Relaxed structures: P63/mmc TaS2(0001) on P-6m2 NbN(10-10)

7 cells of TaS2(0001) on 8 of NbN(10-10), with [1-100] along [0001]; the film is strained by +1.4% and −0.1% in the plane and −0.7% along its normal. The learned potential PET-MAD placed the film on the substrate, for up to three pairs of terminations. DFT then relaxed up to 6 Å on each side of the interface, with the rest of the substrate held and the rest of the film rigid, and the same atoms of each slab alone.

The interface (40 N, 40 Nb, 28 S and 14 Ta atoms), relaxed in r2SCAN+rVV10:
122
Lattice="-5.7455 0 0 -2.8728 -11.7922 0 0 0 35.84" pbc="T T F"
Nb -5.746 -8.846 6.656
Nb -2.873 -8.846 6.656
Nb -5.746 -5.898 6.656
Nb -2.873 -5.898 6.656
Nb -5.746 -2.95 6.656
Nb -2.873 -2.95 6.656
Nb -2.873 -0.002 6.656
Nb 0 -0.002 6.656
N -7.184 -10.322 7.498
N -4.311 -10.322 7.498
N -7.184 -7.373 7.498
N -4.311 -7.373 7.498
N -4.311 -4.425 7.498
N -1.439 -4.425 7.498
N -4.311 -1.477 7.498
N -1.439 -1.477 7.498
Nb -5.747 -10.319 9.182
Nb -2.874 -10.319 9.182
Nb -5.747 -7.371 9.182
Nb -2.874 -7.371 9.182
Nb -5.747 -4.423 9.182
Nb -2.874 -4.423 9.182
Nb -5.747 -1.475 9.182
Nb -2.874 -1.475 9.182
N -7.185 -8.845 10.043
N -4.312 -8.845 10.043
N -4.312 -5.897 10.043
N -1.439 -5.897 10.043
N -4.312 -2.949 10.043
N -1.439 -2.949 10.043
N -4.312 -0.001 10.043
N -1.439 -0.001 10.043
Nb -5.745 -8.844 11.747
Nb -2.873 -8.844 11.747
Nb -5.745 -5.896 11.747
Nb -2.873 -5.896 11.747
Nb -5.745 -2.948 11.747
Nb -2.873 -2.948 11.747
Nb -2.873 0 11.747
Nb 0 0 11.747
N -7.182 -10.318 12.598
N -4.309 -10.318 12.598
N -7.182 -7.37 12.598
N -4.309 -7.37 12.598
N -4.309 -4.422 12.598
N -1.436 -4.422 12.598
N -4.309 -1.474 12.598
N -1.436 -1.474 12.598
Nb -5.747 -10.318 14.309
Nb -2.874 -10.318 14.309
Nb -5.747 -7.369 14.306
Nb -2.874 -7.369 14.312
Nb -5.747 -4.422 14.304
Nb -2.874 -4.422 14.312
Nb -5.747 -1.474 14.306
Nb -2.874 -1.474 14.312
N -7.184 -8.843 15.143
N -4.311 -8.844 15.143
N -4.312 -5.896 15.14
N -1.438 -5.896 15.14
N -4.312 -2.947 15.14
N -1.438 -2.948 15.14
N -4.311 0.001 15.143
N -1.439 0 15.143
Nb -5.748 -11.782 16.939
Nb -2.876 -8.853 16.939
Nb -5.749 -8.84 16.914
Nb -5.749 -5.895 16.897
Nb -5.75 -2.948 16.897
Nb -0.003 -0.003 16.914
Nb -2.875 -5.902 16.962
Nb -2.875 -2.941 16.962
N -7.186 -10.317 17.47
N -4.314 -10.318 17.47
N -7.184 -7.368 17.468
N -4.317 -7.369 17.469
N -4.318 -4.422 17.467
N -1.439 -4.421 17.466
N -4.317 -1.474 17.469
N -1.438 -1.475 17.468
S -5.766 -11.194 20.143
S -2.893 -9.43 20.144
S -2.897 -6.082 20.135
S -2.897 -2.749 20.135
S -5.764 -7.817 20.155
S -5.763 -4.416 20.161
S -5.763 -1.015 20.155
Ta -7.69 -11.142 21.691
Ta -4.816 -9.48 21.69
Ta -1.929 -7.77 21.693
Ta -4.833 -6.103 21.691
Ta -1.923 -4.415 21.694
Ta -4.834 -2.727 21.692
Ta -1.928 -1.059 21.693
S -5.768 -11.167 23.228
S -2.896 -9.457 23.229
S -5.763 -7.797 23.241
S -2.904 -6.095 23.223
S -5.761 -4.416 23.248
S -2.903 -2.736 23.223
S -5.763 -1.036 23.241
S -3.756 -11.16 26.244
S -6.629 -9.475 26.244
S -3.756 -7.791 26.244
S -6.629 -6.106 26.244
S -3.756 -4.421 26.244
S -0.883 -2.737 26.244
S -3.756 -1.052 26.244
Ta -7.582 -11.162 27.782
Ta -4.71 -9.478 27.782
Ta -7.582 -7.793 27.782
Ta -4.71 -6.108 27.782
Ta -1.837 -4.424 27.782
Ta -4.71 -2.739 27.782
Ta -1.837 -1.055 27.782
S -3.759 -11.16 29.337
S -6.631 -9.476 29.337
S -3.759 -7.791 29.337
S -6.632 -6.106 29.337
S -3.759 -4.422 29.337
S -0.886 -2.737 29.337
S -3.759 -1.053 29.337

The strained slab of P63/mmc TaS2(0001) alone (28 S and 14 Ta atoms), relaxed in r2SCAN+rVV10:
42
Lattice="-5.7455 0 0 -2.8728 -11.7922 0 0 0 22.4" pbc="T T F"
S -5.794 -11.161 6.615
S -2.921 -9.477 6.615
S -5.794 -7.792 6.615
S -2.921 -6.107 6.615
S -5.794 -4.423 6.615
S -2.921 -2.738 6.615
S -5.794 -1.054 6.615
Ta -7.713 -11.161 8.166
Ta -4.841 -9.476 8.166
Ta -1.968 -7.791 8.166
Ta -4.841 -6.107 8.166
Ta -1.968 -4.422 8.166
Ta -4.841 -2.737 8.166
Ta -1.968 -1.053 8.166
S -5.798 -11.162 9.71
S -2.925 -9.478 9.71
S -5.798 -7.793 9.71
S -2.925 -6.108 9.71
S -5.798 -4.424 9.71
S -2.925 -2.739 9.71
S -5.798 -1.055 9.71
S -3.889 -11.155 12.683
S -6.762 -9.47 12.683
S -3.889 -7.785 12.683
S -6.761 -6.101 12.683
S -3.889 -4.416 12.683
S -1.016 -2.732 12.683
S -3.889 -1.047 12.683
Ta -7.715 -11.157 14.221
Ta -4.842 -9.472 14.221
Ta -1.969 -7.788 14.221
Ta -4.842 -6.103 14.221
Ta -1.969 -4.418 14.221
Ta -4.842 -2.734 14.221
Ta -1.969 -1.049 14.221
S -3.891 -11.155 15.775
S -6.764 -9.47 15.775
S -3.891 -7.786 15.775
S -6.764 -6.101 15.775
S -3.891 -4.417 15.775
S -1.019 -2.732 15.775
S -3.891 -1.047 15.775
